Relaxed surfaces of Cs2PdAuBr6 (I4/mmm)

Miller indices refer to the conventional cell with roughly a = 7.6 Å, c = 11.6 Å. A slab's termination, or an adsorbate's site, needn't be the most stable one. Unless it was free, the lattice is the bulk crystal's, which may come from another functional.

A (001) slab (3 Au, 18 Br, 6 Cs and 3 Pd atoms), relaxed in r2SCAN+rVV10:
30
Lattice="7.4261 0 0 0 7.4261 0 0 0 32.8205" pbc="T T F"
Br 3.713 3.713 8.338
Cs 0 3.713 8.488
Pd 3.713 3.713 10.82
Au 0 0 10.916
Br 1.835 1.807 10.883
Br 5.591 1.807 10.883
Br 1.835 5.619 10.883
Br 5.591 5.619 10.883
Br 3.713 3.713 13.309
Cs 3.713 0 13.64
Cs 0 3.713 13.647
Br 0 0 13.933
Pd 0 0 16.41
Br 1.882 1.881 16.41
Br 5.544 1.881 16.41
Au 3.713 3.713 16.41
Br 1.882 5.545 16.41
Br 5.544 5.545 16.41
Br 0 0 18.888
Cs 3.713 0 19.181
Cs 0 3.713 19.174
Br 3.713 3.713 19.512
Au 0 0 21.904
Br 1.835 1.807 21.938
Br 5.591 1.807 21.938
Br 1.835 5.619 21.938
Br 5.591 5.619 21.938
Pd 3.713 3.713 22
Cs 0 3.713 24.332
Br 3.713 3.713 24.483

A (213) slab (5 Au, 30 Br, 10 Cs and 5 Pd atoms), relaxed in r2SCAN+rVV10 with the first 19 atoms held:
50
Lattice="7.5899 0 0 3.633 16.2031 0 0 0 29.5738" pbc="T T F"
Br 6.11 2.89 12.931
Cs 4.119 10.989 12.944
Br 7.914 11.007 12.948
Br 2.475 2.849 13.105
Au 7.914 13.541 13.558
Br 2.129 8.031 14.011
Br 6.084 7.989 14.186
Cs 4.119 16.094 14.173
Br 7.914 16.076 14.168
Pd 4.281 2.444 14.787
Br 4.281 5.014 15.406
Cs 8.076 4.996 15.401
Br 6.11 13.101 15.388
Br 10.065 13.059 15.562
Au 4.281 7.549 16.016
Br 6.086 2.039 16.469
Br 2.452 1.997 16.643
Br 4.281 10.084 16.626
Cs 8.076 10.102 16.63
Br 9.667 14.778 8.191
Br 4.066 12.058 9.148
Cs 7.881 11.771 9.342
Br 2.001 3.684 9.361
Pd 3.858 14.41 9.83
Br 0.232 0.701 10.399
Cs 4.097 0.782 10.469
Br 2.034 8.781 10.608
Br 6.098 8.785 10.682
Au 7.871 3.269 11.113
Br 5.757 14.073 11.386
Br 7.835 5.759 11.715
Cs 4.043 5.884 11.675
Br 9.662 13.964 11.795
Pd 7.897 8.36 12.323
Pd 4.302 12.663 17.255
Br 2.564 7.155 17.826
Br 4.363 15.204 17.81
Cs 8.083 15.252 17.822
Br 6.533 7.049 18.292
Au 0.698 1.569 18.44
Br 6.134 12.212 18.911
Cs 4.531 4.074 19.045
Br 8.407 4.203 19.077
Br 10.064 12.559 19.293
Pd 8.394 6.573 19.868
Au 8.826 10.658 20.086
Br 6.58 1.182 20.191
Cs 4.429 9.196 20.222
Br 7.898 8.716 21.17
Br 2.656 6.129 21.416

A (103) slab (8 Au, 48 Br, 16 Cs and 8 Pd atoms), relaxed in r2SCAN+rVV10 with the first 26 atoms held:
80
Lattice="12.9577 0 0 3.8765 14.6764 0 0 0 29.0935" pbc="T T F"
Br 14.028 5.342 12.232
Br 15.966 12.68 12.232
Pd 2.128 3.195 12.958
Pd 4.066 10.534 12.958
Br 9.773 0.841 13.735
Br 3.186 1.049 13.683
Br 11.711 8.179 13.735
Br 5.124 8.387 13.683
Br 4.271 4.521 13.758
Cs 10.735 4.512 13.752
Br 6.209 11.86 13.758
Cs 12.673 11.85 13.752
Au 6.384 5.829 14.547
Au 8.322 13.167 14.547
Cs 2.033 7.146 15.341
Br 8.497 7.136 15.336
Cs 3.971 14.484 15.341
Br 10.435 14.475 15.336
Br 7.644 3.271 15.411
Br 1.056 3.479 15.358
Br 9.582 10.609 15.411
Br 2.995 10.817 15.358
Pd 8.702 1.124 16.136
Pd 10.64 8.462 16.136
Br 11.697 6.316 16.861
Br 13.636 13.654 16.861
Br 8.511 11.774 8.429
Br 7.296 7.162 8.566
Au 8.135 9.412 8.666
Br 5.668 0.206 9
Br 6.56 3.956 8.99
Br 11.905 0.245 9.096
Br 13.879 7.574 9.1
Cs 12.805 3.957 9.162
Cs 14.714 11.232 9.194
Pd 8.495 5.276 9.685
Pd 10.456 12.712 9.655
Br 10.485 6.706 10.233
Br 11.346 10.476 10.23
Br 9.602 3.234 10.474
Cs 4.218 6.511 10.625
Br 5.121 10.252 10.646
Br 12.517 13.769 10.594
Cs 6.195 13.945 10.599
Br 3.13 2.925 10.651
Au 10.801 0.577 11.348
Au 12.731 7.886 11.346
Cs 6.507 1.899 12.061
Br 12.932 1.869 12.224
Cs 8.44 9.218 12.214
Br 14.858 9.203 12.233
Br 7.414 5.601 12.28
Br 9.331 12.89 12.269
Br 5.375 6.106 16.824
Br 7.292 13.395 16.813
Br 10.856 2.451 16.87
Cs 6.266 9.778 16.879
Br 12.806 9.793 16.861
Cs 4.323 2.421 17.032
Au 12.986 3.743 17.746
Au 14.933 11.11 17.748
Br 7.699 1.395 18.442
Br 9.585 8.744 18.447
Cs 8.511 5.051 18.495
Br 2.189 5.227 18.499
Cs 10.488 12.485 18.469
Br 1.228 1.085 18.619
Br 3.36 8.52 18.863
Br 4.221 12.29 18.86
Pd 4.25 6.285 19.438
Pd 6.211 13.72 19.409
Cs 10.983 0.363 19.931
Cs 12.95 7.764 19.899
Br 11.882 4.074 19.998
Br 13.785 11.422 19.993
Br 4.27 0.364 20.103
Br 5.162 4.114 20.093
Au 6.571 9.584 20.428
Br 7.41 11.834 20.528
Br 6.195 7.222 20.665

A (112) slab (3 Au, 18 Br, 6 Cs and 3 Pd atoms), relaxed in r2SCAN+rVV10 with the first 12 atoms held:
30
Lattice="7.5899 0 0 0 10.5021 0 0 0 27.7277" pbc="T T F"
Br 1.829 0 11.955
Br 1.804 5.251 11.981
Br 5.784 0 12.134
Pd 0 0 13.864
Br 0 2.644 13.864
Cs 3.795 2.626 13.864
Au 0 5.251 13.864
Br 0 7.858 13.864
Cs 3.795 7.877 13.864
Br 1.805 0 15.594
Br 5.786 5.251 15.746
Br 5.761 0 15.773
Br 5.348 0 8.325
Br 1.748 5.251 8.298
Cs 7.431 2.612 10.049
Br 3.588 2.685 9.972
Pd 3.508 5.251 10.001
Br 3.588 7.818 9.972
Cs 7.431 7.89 10.049
Au 3.626 0 10.109
Br 5.422 5.251 11.586
Br 2.168 5.251 16.142
Au 3.964 0 17.619
Cs 0.159 2.612 17.678
Pd 4.082 5.251 17.727
Cs 0.159 7.89 17.678
Br 4.002 2.685 17.756
Br 4.002 7.818 17.756
Br 2.242 0 19.402
Br 5.842 5.251 19.429

A (103) slab (8 Au, 48 Br, 16 Cs and 8 Pd atoms), relaxed in r2SCAN+rVV10 with the first 22 atoms held:
80
Lattice="12.9577 0 0 4.256 14.2294 0 0 0 29.4928" pbc="T T F"
Pd 6.763 5.728 13.107
Pd 8.891 12.843 13.107
Br 3.564 0.886 13.933
Br 4.62 4.418 13.933
Cs 11.114 4.427 13.927
Br 5.692 8 13.933
Br 6.748 11.532 13.933
Cs 13.242 11.542 13.927
Br 10.152 0.839 14.142
Br 12.28 7.954 14.142
Au 2.507 3.126 14.746
Au 4.635 10.24 14.746
Br 7.821 5.412 15.351
Br 9.949 12.527 15.351
Cs 6.858 1.824 15.566
Br 13.352 1.833 15.56
Br 14.409 5.366 15.56
Cs 8.986 8.939 15.566
Br 15.48 8.948 15.56
Br 16.537 12.48 15.56
Pd 11.209 0.523 16.386
Pd 13.337 7.638 16.386
Br 7.443 1.429 8.22
Br 9.693 8.95 8.241
Br 1.354 2.065 8.57
Br 4.209 11.756 8.606
Cs 9.204 4.995 8.745
Au 4.686 14.095 8.775
Br 2.175 5.205 9.129
Br 3.19 8.683 9.152
Cs 11.129 12.184 9.278
Pd 13.185 3.897 9.813
Pd 15.241 10.832 9.886
Br 11.232 2.513 10.402
Au 7.794 2.238 10.454
Au 9.541 8.081 10.475
Br 14.387 13.055 10.52
Cs 6.433 9.681 10.641
Cs 4.32 2.603 10.654
Br 12.087 5.909 10.656
Br 5.85 6.002 10.828
Br 13.247 9.723 10.752
Br 7.766 13.179 10.886
Cs 2.348 7.034 12.221
Br 9.829 10.633 12.303
Cs 4.46 14.168 12.349
Br 10.899 14.168 12.299
Br 1.37 3.453 12.45
Br 3.511 10.577 12.453
Br 7.979 3.42 12.551
Br 9.026 7.008 12.577
Br 11.075 6.358 16.916
Br 12.122 9.946 16.942
Br 3.632 2.789 17.039
Br 5.773 9.913 17.043
Cs 6.939 13.428 17.144
Br 10.272 2.733 17.19
Br 13.458 13.427 17.194
Cs 4.795 6.332 17.272
Br 12.335 0.187 18.607
Br 6.853 3.643 18.741
Br 14.251 7.364 18.665
Br 8.013 7.457 18.837
Cs 15.781 10.763 18.839
Cs 13.668 3.685 18.851
Br 5.714 0.311 18.972
Au 10.559 5.285 19.018
Au 12.306 11.128 19.039
Br 8.869 10.853 19.09
Pd 4.859 2.533 19.607
Pd 6.916 9.469 19.679
Cs 8.972 1.182 20.215
Br 3.953 4.683 20.34
Br 4.968 8.161 20.364
Cs 10.897 8.371 20.748
Au 6.713 13.5 20.718
Br 2.934 1.61 20.886
Br 5.789 11.301 20.922
Br 10.407 4.416 21.252
Br 12.657 11.937 21.273

A (101) slab (6 Au, 36 Br, 12 Cs and 6 Pd atoms), relaxed in r2SCAN+rVV10 with the first 38 atoms held:
60
Lattice="7.5899 0 0 -0.3239 12.9536 0 0 0 34.8236" pbc="T T F"
Br 5.762 1.025 12.667
Br 1.805 7.502 12.667
Br 2.128 0.92 12.812
Cs 0.162 4.166 12.801
Br 3.957 4.181 12.812
Br 5.761 7.397 12.812
Cs 3.795 10.643 12.801
Br 0 10.658 12.812
Au 3.957 6.295 14.338
Au 0 12.772 14.338
Br 0.324 1.932 15.864
Cs 4.119 1.947 15.875
Br 2.153 5.193 15.864
Cs 0.162 8.424 15.875
Br 3.957 8.409 15.864
Br 5.786 11.67 15.864
Br 6.108 5.088 16.009
Br 2.151 11.565 16.009
Pd 0.324 4.076 17.412
Pd 3.957 10.552 17.412
Br 2.129 3.063 18.814
Br 5.762 9.54 18.814
Cs 4.119 6.204 18.949
Cs 0.162 12.681 18.949
Br 6.084 2.958 18.96
Br 0.324 6.219 18.96
Br 2.128 9.435 18.96
Br 3.957 12.696 18.96
Au 4.281 1.856 20.486
Au 0.324 8.333 20.486
Br 2.477 0.754 22.012
Cs 0.486 3.985 22.023
Br 4.281 3.97 22.012
Br 6.11 7.231 22.012
Br 0.324 10.447 22.012
Cs 4.119 10.462 22.023
Br 6.432 0.649 22.157
Br 2.475 7.126 22.157
Br 4.28 0.275 9.227
Br 1.639 9.104 9.243
Au 2.905 11.105 9.336
Cs 0.192 0.014 9.838
Cs 3.843 6.279 9.812
Br 2.145 3.091 9.905
Br 5.778 3.223 9.879
Br -0.116 6.339 9.896
Br 5.707 9.531 9.909
Pd 3.974 2.078 11.247
Pd -0.045 8.476 11.249
Pd 4.263 6.073 23.577
Pd 0.369 12.629 23.575
Br 0.764 1.812 24.928
Br 2.46 4.928 24.945
Br 6.093 5.06 24.918
Br 2.207 11.574 24.914
Cs 4.395 1.872 25.012
Cs 0.456 8.137 24.985
Au 5.009 10 25.488
Br 3.957 7.876 25.597
Br 6.275 12.001 25.581

A (101) slab (3 Au, 18 Br, 6 Cs and 3 Pd atoms), relaxed in r2SCAN+rVV10 with the first 16 atoms held:
30
Lattice="7.4261 0 0 -3.7131 6.6196 0 0 0 34.8236" pbc="T T F"
Au 0 4.537 12.812
Cs 0 0.186 14.349
Br -1.843 3.503 14.338
Br 1.843 3.503 14.338
Br 3.713 0.384 14.483
Pd 3.713 2.454 15.886
Br 3.713 4.524 17.288
Br 1.843 1.405 17.434
Br 5.583 1.405 17.434
Cs 0 4.723 17.423
Au 0 0.371 18.96
Cs 3.713 2.64 20.497
Br -1.87 5.957 20.486
Br 1.87 5.957 20.486
Br 0 2.838 20.631
Pd 0 4.908 22.034
Br 1.582 1.058 8.153
Br 3.587 4.587 8.237
Cs -0.124 4.458 8.296
Pd 3.653 6.61 9.647
Br -0.154 2.05 11.006
Br 1.841 5.661 11.133
Cs 3.559 2.31 11.239
Br -1.807 5.525 11.374
Br 3.665 0.349 23.402
Br -1.814 3.962 23.469
Cs -0.074 0.602 23.712
Br 1.876 3.875 23.82
Au 3.753 2.775 24.999
Br 5.281 1.797 26.573

A (323) slab (6 Au, 36 Br, 12 Cs and 6 Pd atoms), relaxed in r2SCAN+rVV10 with the first 24 atoms held:
60
Lattice="12.9577 0 0 -2.5075 12.9996 0 0 0 28.0231" pbc="T T F"
Br 5.312 2.093 11.791
Br 11.9 1.904 11.893
Au 6.194 10.058 12.224
Br 2.996 5.211 12.555
Br 9.583 5.023 12.656
Cs 1.843 11.529 12.672
Br 8.307 11.518 12.669
Pd 0 0 13.121
Br 2.143 1.481 13.573
Cs 8.607 1.471 13.569
Br 0.867 7.977 13.585
Br 7.454 7.788 13.687
Au 4.256 2.942 14.018
Br -1.45 11.095 14.349
Cs -0.095 4.413 14.466
Br 6.369 4.403 14.463
Br 5.138 10.907 14.451
Pd 8.512 5.884 14.915
Br 11.886 0.861 15.379
Cs 4.161 7.355 15.364
Br 10.655 7.366 15.367
Br 5.516 0.673 15.481
Au -0.19 8.826 15.812
Br 9.569 3.98 16.143
Br 10.856 10.211 8.169
Br 4.295 0.006 8.332
Br 5.334 3.293 8.297
Br 11.589 3.319 8.381
Au -0.119 11.501 8.675
Cs 8.168 12.706 9.148
Pd 6.246 1.303 9.429
Br 8.345 2.549 9.915
Cs 2.052 2.728 9.933
Br 1.028 9.012 10.063
Br 7.267 9.206 10.103
Br 4.726 12.277 10.438
Au 10.627 4.139 10.487
Br -0.021 5.732 10.805
Cs 6.324 5.618 10.882
Br -1.463 12.253 10.987
Pd 1.972 7.151 11.347
Cs 10.653 8.621 11.617
Br 4.105 8.487 11.817
Br 3.246 3.772 16.199
Cs 8.311 10.283 16.26
Br 1.912 10.35 16.297
Pd 4.026 11.735 16.709
Cs 2.226 0.229 17.123
Br 7.504 6.695 17.087
Br 8.527 0.151 17.252
Br 1.192 6.447 17.509
Au 10.811 1.684 17.556
Cs 6.52 3.135 17.966
Br -1.292 9.654 17.957
Br 5.005 9.883 17.981
Br 0.052 3.123 18.152
Pd 2.133 4.419 18.484
Cs 10.826 6.088 18.777
Br 9.833 2.514 19.66
Br 3.285 2.671 19.718

A (215) slab (6 Au, 36 Br, 12 Cs and 6 Pd atoms), relaxed in r2SCAN+rVV10 with the first 28 atoms held:
60
Lattice="12.9577 0 0 -2.3177 12.7487 0 0 0 29.8915" pbc="T T F"
Br 4.65 1.534 12.554
Cs 11.114 1.538 12.564
Br 9.963 7.929 12.567
Au 11.019 10.269 13.021
Cs 0.285 6.251 13.479
Br 6.748 6.256 13.488
Br -0.882 12.609 13.475
Br 5.706 12.541 13.678
Pd 2.507 2.233 13.936
Br 9.949 4.674 14.193
Br 3.579 4.606 14.396
Cs 2.413 10.964 14.393
Br 8.906 10.959 14.384
Au 4.635 6.946 14.851
Br 0.364 2.932 15.318
Cs 6.858 2.928 15.308
Br 5.692 9.285 15.305
Br -0.678 9.217 15.508
Pd 6.763 11.658 15.765
Br 3.565 1.35 16.023
Br 10.153 1.282 16.226
Br 2.522 7.635 16.213
Cs 8.986 7.64 16.223
Au 11.209 3.622 16.68
Br -0.692 5.962 17.134
Cs -1.843 12.353 17.137
Br 4.62 12.358 17.147
Br 5.896 5.894 17.337
Br 1.217 9.928 8.243
Br 8.757 0.203 9.949
Br 7.921 6.443 10.033
Pd 2.18 9.17 10.269
Br 3.396 11.277 10.733
Cs 4.722 4.719 10.845
Au 6.757 0.879 11.247
Br 7.983 3.287 11.626
Br 0.128 9.592 11.702
Cs 6.669 9.57 11.655
Br 1.449 3.153 11.862
Pd 8.895 5.599 12.117
Br 3.343 7.927 12.074
Pd 0.317 8.352 17.644
Br 7.799 10.773 17.802
Cs 2.651 4.325 17.962
Br 9.209 4.259 18.052
Br 1.426 10.665 18.057
Au 4.838 0.329 18.463
Cs 4.651 9.045 18.902
Br 5.906 2.755 18.991
Br 11.043 9.12 19.042
Pd 7.025 5.002 19.386
Br 1.358 7.423 19.719
Br 2.834 1.011 19.763
Cs 9.047 0.93 19.871
Br 7.892 7.455 19.924
Au 8.938 9.778 20.354
Cs 11.081 5.985 20.672
Br 9.992 12.002 20.751
Br 8.028 4.16 21.469
Br 6.848 10.412 21.606
